Relaxed crystal structures

BaSeS (P213), relaxed in r2SCAN:
{"group": "P2_13", "cell": {"a": 7.513}, "sites": [["Ba", "4a", 0.0091, 0.0091, 0.0091], ["Se", "4a", 0.42, 0.42, 0.42], ["S", "4a", 0.593, 0.593, 0.593]]}

LaSeS (P21/c), relaxed in r2SCAN:
{"group": "P2_1/a", "cell": {"a": 8.408, "b": 4.255, "c": 8.429, "beta": 89.81}, "sites": [["La", "4e", 0.3702, 0.2126, 0.2675], ["Se", "4e", 0.3744, 0.2377, 0.6349], ["S", "4e", 0.1021, 0.1475, -0.0027]]}

BaSeS (Cc), relaxed in r2SCAN:
{"group": "Cc", "cell": {"a": 9.583, "b": 4.888, "c": 9.263, "beta": 118.28}, "sites": [["Ba", "4a", 0, 0.1374, 0.25], ["S", "4a", 0.1577, 0.3647, 0.0233], ["Se", "4a", 0.3406, 0.1419, -0.0229]]}

LaSeS (Immm), relaxed in r2SCAN:
{"group": "Immm", "cell": {"a": 4.323, "b": 5.623, "c": 13.791}, "sites": [["La", "4i", 0, 0, 0.1545], ["S", "4j", 0.5, 0, 0.2862], ["Se", "4h", 0, 0.2885, 0.5]]}

LaSeS (C2/m), relaxed in r2SCAN:
{"group": "C2/m", "cell": {"a": 7.042, "b": 13.897, "c": 4.335, "beta": 127.51}, "sites": [["La", "4g", 0, 0.1547, 0], ["Se", "4i", 0.2124, 0, 0.675], ["S", "4h", 0, 0.2853, 0.5]]}
